Relaxed surfaces of TaW (Cmmm)

Miller indices refer to the conventional cell with roughly a = 3.2 Å, b = 4.6 Å, c = 4.5 Å. A slab's termination, or an adsorbate's site, needn't be the most stable one. Unless it was free, the lattice is the bulk crystal's, which may come from another functional.

A (010) slab with C added as an adsorbate (1 C, 16 Ta and 16 W atoms), relaxed in r2SCAN with the first 16 atoms held:
33
Lattice="6.4515 4.5176 0 -6.4515 4.5176 0 0 0 21.8105" pbc="T T F"
Ta 0 0 6.183
Ta -3.226 4.518 6.183
Ta 0 4.518 6.183
Ta 3.226 4.518 6.183
W -1.613 2.259 6.361
W 1.613 2.259 6.361
W -1.613 6.776 6.361
W 1.613 6.776 6.361
W -3.226 2.259 8.508
W 0 2.259 8.508
W 3.226 2.259 8.508
Ta -4.839 4.518 8.489
Ta -1.613 4.518 8.489
Ta 1.613 4.518 8.489
Ta 4.839 4.518 8.489
W 0 6.776 8.508
Ta -0.001 0.024 10.833
W -1.613 2.259 10.824
W 1.667 2.259 10.754
Ta -3.224 4.495 10.833
Ta -0.002 4.495 10.833
Ta 3.227 4.541 10.833
W -1.613 6.777 10.826
W 1.559 6.777 10.754
W 0.304 2.261 12.982
W -3.173 6.776 12.989
W -0.053 6.776 12.989
W 2.922 6.779 12.982
Ta -1.613 4.459 13.138
Ta 4.839 4.577 13.138
Ta -4.84 4.519 13.151
Ta 1.614 4.519 13.151
C -1.613 2.259 13.443

A (010) slab with C added as an adsorbate (1 C, 16 Ta and 16 W atoms), relaxed in r2SCAN with the first 16 atoms held:
33
Lattice="6.4515 4.5176 0 -6.4515 4.5176 0 0 0 21.8105" pbc="T T F"
Ta 0 0 6.183
Ta -3.226 4.518 6.183
Ta 0 4.518 6.183
Ta 3.226 4.518 6.183
W -1.613 2.259 6.361
W 1.613 2.259 6.361
W -1.613 6.776 6.361
W 1.613 6.776 6.361
W -3.226 2.259 8.508
W 0 2.259 8.508
W 3.226 2.259 8.508
Ta -4.839 4.518 8.489
Ta -1.613 4.518 8.489
Ta 1.613 4.518 8.489
Ta 4.839 4.518 8.489
W 0 6.776 8.508
W 1.614 2.238 10.813
W -1.614 2.28 10.813
Ta 0.069 4.518 10.769
Ta 3.226 4.518 10.833
Ta 6.382 4.518 10.769
W -1.614 6.756 10.813
W 1.614 6.797 10.813
Ta -3.226 4.518 10.881
W 0 2.259 12.976
W -3.226 2.389 12.959
W -3.226 6.646 12.959
W 0 6.776 12.976
Ta -5.215 4.518 13.154
Ta -1.237 4.518 13.154
Ta 1.715 4.518 13.155
Ta 4.737 4.518 13.155
C -3.226 4.518 13.432

A (010) slab with O added as an adsorbate (1 O, 16 Ta and 16 W atoms), relaxed in r2SCAN with the first 16 atoms held:
33
Lattice="6.4515 4.5176 0 -6.4515 4.5176 0 0 0 21.8105" pbc="T T F"
Ta 0 0 6.183
Ta -3.226 4.518 6.183
Ta 0 4.518 6.183
Ta 3.226 4.518 6.183
W -1.613 2.259 6.361
W 1.613 2.259 6.361
W -1.613 6.776 6.361
W 1.613 6.776 6.361
W -3.226 2.259 8.508
W 0 2.259 8.508
W 3.226 2.259 8.508
Ta -4.839 4.518 8.489
Ta -1.613 4.518 8.489
Ta 1.613 4.518 8.489
Ta 4.839 4.518 8.489
W 0 6.776 8.508
Ta 0 0.012 10.832
W -1.614 2.264 10.805
W 1.614 2.264 10.805
Ta -3.222 4.519 10.814
Ta 0 4.515 10.817
Ta 3.221 4.519 10.814
W -1.617 6.779 10.807
W 1.617 6.779 10.808
W -3.212 2.262 12.942
W 3.212 2.262 12.942
W 0 6.716 12.917
W 0 2.33 12.995
Ta -1.628 4.518 13.12
Ta 1.628 4.518 13.12
Ta -4.866 4.545 13.176
Ta 4.866 4.545 13.176
O 0 0.669 14.286

A (010) slab with O added as an adsorbate (1 O, 16 Ta and 16 W atoms), relaxed in r2SCAN with the first 16 atoms held:
33
Lattice="6.4515 4.5176 0 -6.4515 4.5176 0 0 0 21.8105" pbc="T T F"
Ta 0 0 6.183
Ta -3.226 4.518 6.183
Ta 0 4.518 6.183
Ta 3.226 4.518 6.183
W -1.613 2.259 6.361
W 1.613 2.259 6.361
W -1.613 6.776 6.361
W 1.613 6.776 6.361
W -3.226 2.259 8.508
W 0 2.259 8.508
W 3.226 2.259 8.508
Ta -4.839 4.518 8.489
Ta -1.613 4.518 8.489
Ta 1.613 4.518 8.489
Ta 4.839 4.518 8.489
W 0 6.776 8.508
W -1.613 2.262 10.811
W 1.613 2.256 10.811
Ta -3.226 4.518 10.822
Ta 0.025 4.518 10.803
Ta 3.226 4.518 10.824
Ta 6.426 4.518 10.803
W -1.613 6.773 10.811
W 1.613 6.779 10.811
W 0 2.259 12.953
W 3.226 2.284 12.985
W 0 6.776 12.953
W 3.226 6.751 12.985
Ta -4.858 4.518 13.145
Ta -1.594 4.518 13.145
Ta 1.629 4.518 13.124
Ta 4.823 4.518 13.124
O -3.226 4.518 14.296

A (111) slab with C added as an adsorbate (1 C, 12 Ta and 12 W atoms), relaxed in r2SCAN with the first 12 atoms held:
25
Lattice="3.7738 5.2336 0 -4.6622 5.2336 0 0 0 21.7427" pbc="T T F"
Ta -4.654 5.232 6.211
Ta -1.842 5.232 6.211
Ta 0.97 5.232 6.211
W -0.975 2.577 6.31
W 1.837 2.577 6.31
W -0.013 7.81 6.31
Ta -2.827 3.905 8.476
Ta -0.015 3.905 8.476
Ta 2.797 3.905 8.476
W -3.733 6.51 8.469
W -0.921 6.51 8.469
W 1.891 6.51 8.469
W 0.927 5.188 10.698
Ta -0.955 2.551 10.822
W -1.897 5.193 10.793
Ta -2.807 7.8 10.774
Ta 0.012 7.791 10.77
W -0.916 10.416 10.789
W -2.743 3.888 12.947
Ta 0.794 1.248 13.046
W 0.208 4.096 12.985
Ta -1.099 6.51 13.044
W -1.706 9.097 12.954
Ta 1.668 6.244 13.084
C -0.994 2.633 13.329

A (111) slab with C added as an adsorbate (1 C, 12 Ta and 12 W atoms), relaxed in r2SCAN with the first 12 atoms held:
25
Lattice="3.7738 5.2336 0 -4.6622 5.2336 0 0 0 21.7427" pbc="T T F"
Ta -4.654 5.232 6.211
Ta -1.842 5.232 6.211
Ta 0.97 5.232 6.211
W -0.975 2.577 6.31
W 1.837 2.577 6.31
W -0.013 7.81 6.31
Ta -2.827 3.905 8.476
Ta -0.015 3.905 8.476
Ta 2.797 3.905 8.476
W -3.733 6.51 8.469
W -0.921 6.51 8.469
W 1.891 6.51 8.469
W 3.74 5.202 10.739
Ta -2.81 7.795 10.678
Ta -0.954 2.573 10.801
W -1.896 5.19 10.794
W 0.936 5.189 10.792
Ta 0.018 7.803 10.808
W 2.702 3.747 12.942
Ta 1.021 1.432 13.04
W -2.849 3.914 13.025
W -0.052 3.923 12.967
Ta -0.87 6.451 13.062
Ta 1.954 6.463 13.126
C -0.85 10.316 13.834

A (111) slab with O added as an adsorbate (1 O, 12 Ta and 12 W atoms), relaxed in r2SCAN with the first 12 atoms held:
25
Lattice="3.7738 5.2336 0 -4.6622 5.2336 0 0 0 21.7427" pbc="T T F"
Ta -4.654 5.232 6.211
Ta -1.842 5.232 6.211
Ta 0.97 5.232 6.211
W -0.975 2.577 6.31
W 1.837 2.577 6.31
W -0.013 7.81 6.31
Ta -2.827 3.905 8.476
Ta -0.015 3.905 8.476
Ta 2.797 3.905 8.476
W -3.733 6.51 8.469
W -0.921 6.51 8.469
W 1.891 6.51 8.469
Ta -0.943 2.563 10.764
W -1.876 5.183 10.788
W 0.922 5.191 10.754
Ta -2.794 7.791 10.77
Ta 0.021 7.788 10.767
W -0.92 10.413 10.768
W -2.84 3.905 12.945
W -1.818 9.12 12.899
W 0.029 3.872 12.991
Ta -0.958 6.444 13.047
Ta -3.753 6.41 13.068
Ta 1.868 6.452 13.055
O -0.52 2.293 14.159

A (111) slab with O added as an adsorbate (1 O, 12 Ta and 12 W atoms), relaxed in r2SCAN with the first 12 atoms held:
25
Lattice="3.7738 5.2336 0 -4.6622 5.2336 0 0 0 21.7427" pbc="T T F"
Ta -4.654 5.232 6.211
Ta -1.842 5.232 6.211
Ta 0.97 5.232 6.211
W -0.975 2.577 6.31
W 1.837 2.577 6.31
W -0.013 7.81 6.31
Ta -2.827 3.905 8.476
Ta -0.015 3.905 8.476
Ta 2.797 3.905 8.476
W -3.733 6.51 8.469
W -0.921 6.51 8.469
W 1.891 6.51 8.469
W 0.931 5.183 10.744
Ta -0.945 2.562 10.762
W -1.886 5.185 10.781
W 3.736 5.181 10.782
Ta -2.801 7.793 10.776
Ta 0.019 7.792 10.775
W -1.824 9.115 12.94
W -2.814 3.902 12.975
W 0.013 3.891 12.983
Ta 1.835 6.44 13.048
Ta -0.988 6.455 13.005
Ta -3.771 6.408 13.051
O -1.179 2.742 14.136

A (223) slab (30 Ta and 30 W atoms), relaxed in r2SCAN:
60
Lattice="2.812 0 0 0.1469 24.0396 0 0 0 29.7971" pbc="T T F"
W 2.086 23.237 7.717
Ta 1 1.762 8.036
Ta 1.121 13.951 8.04
W 0.127 16.359 8.527
W 2.828 4.26 8.585
Ta 2.086 18.941 8.901
Ta 1.941 6.832 8.951
W 1.054 21.45 9.431
W 0.989 9.339 9.474
Ta 2.851 11.961 9.806
Ta 2.805 0 10.005
W 1.97 14.579 10.408
W 1.89 2.561 10.488
Ta 1.036 17.189 10.907
Ta 0.955 5.135 10.965
W 2.855 7.686 11.407
W 2.929 19.73 11.391
Ta 1.919 10.266 11.856
Ta 2.01 22.29 11.967
W 0.997 12.822 12.347
W 0.921 0.823 12.484
Ta 2.889 15.406 12.879
Ta 2.811 3.394 12.973
W 1.882 5.955 13.439
W 1.958 17.981 13.389
Ta 0.964 8.529 13.893
Ta 1.036 20.543 13.913
W 2.849 11.094 14.345
W 2.921 23.121 14.439
Ta 1.924 13.666 14.841
Ta 1.85 1.66 14.957
W 0.999 16.245 15.358
W 0.925 4.232 15.452
Ta 2.81 6.797 15.904
Ta 2.885 18.823 15.884
W 1.892 9.371 16.358
W 1.963 21.384 16.408
Ta 0.962 11.933 16.824
Ta 1.032 23.96 16.918
W 2.852 14.503 17.313
W 2.777 2.504 17.45
Ta 1.911 17.076 17.83
Ta 1.854 5.06 17.941
W 0.919 7.64 18.39
W 0.991 19.636 18.406
Ta 2.819 10.192 18.832
Ta 2.885 22.176 18.89
W 1.883 12.765 19.309
W 1.804 0.747 19.389
Ta 0.968 15.326 19.792
Ta 0.922 3.365 19.991
W 2.784 5.987 20.323
W 2.866 17.916 20.366
Ta 1.832 8.494 20.846
Ta 1.835 20.424 20.896
W 0.945 11.066 21.212
W 0.982 23.006 21.27
Ta 2.653 1.375 21.758
Ta 2.774 13.564 21.761
W 1.835 16.129 22.08

A (133) slab (15 Ta and 15 W atoms), relaxed in r2SCAN:
30
Lattice="5.359 0 0 1.9803 6.141 0 0 0 29.1803" pbc="T T F"
Ta 0.059 0.094 7.554
W 6.237 2.925 7.698
Ta 4.955 5.198 8.4
W 3.958 2.075 8.515
Ta 2.46 4.263 9.448
W 1.461 1.168 9.494
W 4.375 0.233 10.493
Ta 5.361 3.334 10.52
Ta 2.917 2.386 11.545
W 3.905 5.442 11.531
W 1.463 4.508 12.55
Ta 0.473 1.438 12.551
Ta 3.388 0.502 13.574
W 4.373 3.577 13.568
W 1.922 2.637 14.59
Ta 2.913 5.708 14.59
W 4.831 1.697 15.612
Ta 5.815 4.773 15.606
W 2.382 0.767 16.631
Ta 3.372 3.836 16.629
Ta 6.287 2.888 17.635
W 7.279 5.973 17.65
Ta 3.843 1.94 18.661
W 4.829 5.041 18.687
Ta 1.385 1.011 19.733
W 2.383 4.107 19.686
W 5.246 3.199 20.666
Ta 4.249 0.076 20.78
W 2.966 2.349 21.482
Ta 3.786 5.18 21.627

A (223) slab (15 Ta and 15 W atoms), relaxed in r2SCAN with the first 12 atoms held:
30
Lattice="2.812 0 0 0.0735 12.0198 0 0 0 29.3005" pbc="T T F"
Ta 1.924 10.277 11.919
W 0.925 0.827 12.416
Ta 2.812 3.396 12.912
W 1.887 5.965 13.409
Ta 0.962 8.534 13.905
W 2.849 11.104 14.402
Ta 1.85 1.653 14.899
W 0.925 4.222 15.395
Ta 2.812 6.792 15.892
W 1.887 9.361 16.388
Ta 0.962 11.93 16.885
W 2.775 2.48 17.381
W 2.002 11.215 7.677
Ta 1 1.777 7.988
W 2.828 4.282 8.542
Ta 1.989 6.883 8.899
W 0.973 9.42 9.401
Ta 2.804 0.002 9.951
W 1.891 2.576 10.431
Ta 0.955 5.163 10.918
W 2.846 7.707 11.384
Ta 1.852 5.033 17.892
W 0.909 7.608 18.384
Ta 2.809 10.162 18.856
W 1.805 0.744 19.348
Ta 0.926 3.338 19.94
W 2.783 5.942 20.299
Ta 1.808 8.42 20.845
W 0.912 10.989 21.238
Ta 2.655 1.381 21.72

A (115) slab (15 Ta and 15 W atoms), relaxed in r2SCAN:
30
Lattice="2.812 0 0 -0.8149 13.9631 0 0 0 26.8689" pbc="T T F"
Ta 0.129 0.052 7.611
W 1.087 6.779 7.657
Ta 1.061 11.505 8.3
W 0.139 4.434 8.37
W 1.866 2.013 9.136
Ta 0.066 8.953 9.098
W 0.127 13.447 10.01
Ta 1.938 6.451 10.05
W 1.954 10.934 10.829
Ta 0.978 3.949 10.878
Ta 0.015 1.456 11.731
W 0.997 8.457 11.715
W 0.041 5.947 12.604
Ta 1.045 12.907 12.579
W 1.887 3.443 13.434
Ta 0.073 10.424 13.434
W 0.921 0.938 14.265
Ta 1.914 7.941 14.29
Ta 0.947 5.429 15.138
W 1.962 12.392 15.154
Ta -0.017 2.936 15.991
W 1.005 9.914 16.04
Ta 1.835 0.434 16.819
W 0.02 7.401 16.859
W 1.907 4.872 17.733
Ta 0.081 11.895 17.771
W 0.822 2.451 18.499
Ta 1.898 9.344 18.568
W 2.686 0.106 19.212
Ta 0.832 6.833 19.258

A (131) slab (12 Ta and 12 W atoms), relaxed in r2SCAN:
24
Lattice="5.3213 0 0 -2.4637 4.759 0 0 0 29.4808" pbc="T T F"
Ta 2.81 4.588 7.539
W 1.262 2.291 7.696
Ta 3.811 1.975 8.709
W -0.081 4.354 8.796
W 0.896 1.578 10.102
Ta 2.329 3.962 10.1
Ta 3.325 1.189 11.427
W -0.591 3.566 11.438
Ta 1.831 3.177 12.745
W 0.407 0.795 12.761
Ta 2.818 0.412 14.077
W -1.073 2.79 14.083
W 5.225 0.014 15.397
Ta 1.334 2.392 15.404
W 3.745 2.009 16.719
Ta -0.144 4.386 16.736
W 2.279 3.997 18.043
Ta 0.827 1.616 18.054
W 3.255 1.226 19.379
Ta -0.641 3.601 19.38
W 1.769 3.209 20.685
Ta 0.341 0.829 20.771
W 2.89 0.513 21.785
Ta -1.122 2.975 21.941

A (311) slab (15 Ta and 15 W atoms), relaxed in r2SCAN:
30
Lattice="5.3213 0 0 -1.841 6.1841 0 0 0 29.181" pbc="T T F"
Ta 0.096 0.052 7.579
W 4.285 3.049 7.696
Ta 2.023 4.06 8.405
W 3.003 0.969 8.498
Ta 0.53 1.883 9.49
W -0.415 4.973 9.458
W 3.413 2.813 10.53
Ta 2.522 5.905 10.491
W 1.949 0.652 11.543
Ta 1.02 3.746 11.537
W -1.382 4.677 12.541
Ta -0.464 1.58 12.559
W 2.445 2.512 13.579
Ta 1.531 5.606 13.571
W 0.959 0.352 14.59
Ta 0.039 3.444 14.59
Ta 3.868 1.281 15.61
W 2.954 4.375 15.602
W 1.46 2.21 16.64
Ta 0.542 5.307 16.622
W 5.291 0.052 17.638
Ta 4.379 3.141 17.644
Ta 2.877 0.982 18.69
W 1.986 4.074 18.651
W 0.493 1.914 19.723
Ta -0.452 5.004 19.691
W 2.396 5.918 20.683
Ta 3.376 2.827 20.776
W 1.114 3.838 21.485
Ta 1.822 0.651 21.602

A (112) slab (18 Ta and 18 W atoms), relaxed in r2SCAN:
36
Lattice="2.812 0 0 1.0353 13.9051 0 0 0 30.3528" pbc="T T F"
W 2.982 13.429 7.694
Ta 1.017 2.006 8.35
Ta 3.074 9.062 8.412
W 2.858 4.396 9.211
W 1.979 11.437 9.179
Ta 1.905 6.915 9.917
Ta 3.847 13.904 10.072
W 1.902 2.47 10.887
W 1.021 9.4 10.866
Ta 0.969 4.953 11.709
Ta 2.906 11.882 11.778
W 0.934 0.458 12.632
W 2.852 7.405 12.565
Ta 2.814 2.944 13.457
Ta 1.931 9.862 13.466
W 1.883 5.416 14.296
W 1.003 12.34 14.328
Ta 1.85 0.927 15.176
Ta 0.962 7.879 15.176
W 0.92 3.419 16.025
W 2.853 10.343 16.056
Ta 2.805 5.897 16.887
Ta 1.921 12.815 16.895
W 2.766 1.396 17.721
W 1.884 8.354 17.788
Ta 1.829 3.877 18.575
Ta 0.955 10.806 18.644
W 0.902 6.359 19.487
W 2.834 13.289 19.466
Ta 0.889 1.855 20.281
Ta 2.831 8.844 20.436
W 1.877 11.363 21.142
W 2.757 4.322 21.173
Ta 1.661 6.697 21.941
Ta 3.719 13.753 22.002
W 1.753 2.33 22.659

A (114) slab (30 Ta and 30 W atoms), relaxed in r2SCAN:
60
Lattice="2.812 0 0 -0.7414 22.9892 0 0 0 30.4778" pbc="T T F"
W 1.978 0.126 7.659
Ta 2.149 4.892 8.107
Ta 0.279 16.427 8.114
W 0.29 20.845 8.555
W 2.077 9.254 8.656
Ta 0.961 2.415 8.944
Ta 2.023 13.979 8.986
W 1.044 6.945 9.529
W 2.012 18.484 9.496
Ta 1.04 11.492 9.976
Ta -0.721 22.972 10.074
W 0.077 4.512 10.554
W 1.094 16.035 10.554
Ta 0.093 9.066 11.083
Ta 1.134 20.539 11.097
W 1.904 2.101 11.595
W 0.111 13.587 11.551
Ta 1.96 6.634 12.146
Ta 0.169 18.127 12.136
W 1.962 11.172 12.615
W 0.198 22.659 12.658
Ta 2.001 15.684 13.148
Ta 0.977 4.204 13.162
W 1.008 8.751 13.694
W 2.039 20.23 13.687
Ta 0.003 1.784 14.195
Ta 1.032 13.263 14.179
W 0.043 6.319 14.727
W 1.067 17.792 14.714
Ta 0.073 10.84 15.239
Ta 1.109 22.335 15.239
W 1.892 3.889 15.763
W 0.104 15.362 15.751
Ta 1.927 8.417 16.299
Ta 0.144 19.897 16.282
W 0.92 1.451 16.791
W 1.951 12.93 16.784
Ta 0.958 5.996 17.33
Ta 1.982 17.477 17.316
W 2.019 22.011 17.82
W 0.997 10.508 17.863
Ta -0.022 3.554 18.342
Ta 0.999 15.047 18.332
W 0.036 8.094 18.927
W 1.055 19.58 18.882
Ta 1.825 1.141 19.381
Ta 0.054 12.615 19.395
W 1.865 5.645 19.923
W 0.07 17.169 19.924
Ta 0.127 21.698 20.403
Ta 1.919 10.188 20.501
W 1.915 14.736 20.949
W 0.947 3.197 20.981
Ta 0.936 7.702 21.492
Ta 1.998 19.266 21.534
W 0.882 12.427 21.822
W 2.669 0.836 21.922
Ta -0.132 5.254 22.364
Ta 0.81 16.789 22.371
W 0.981 21.555 22.819
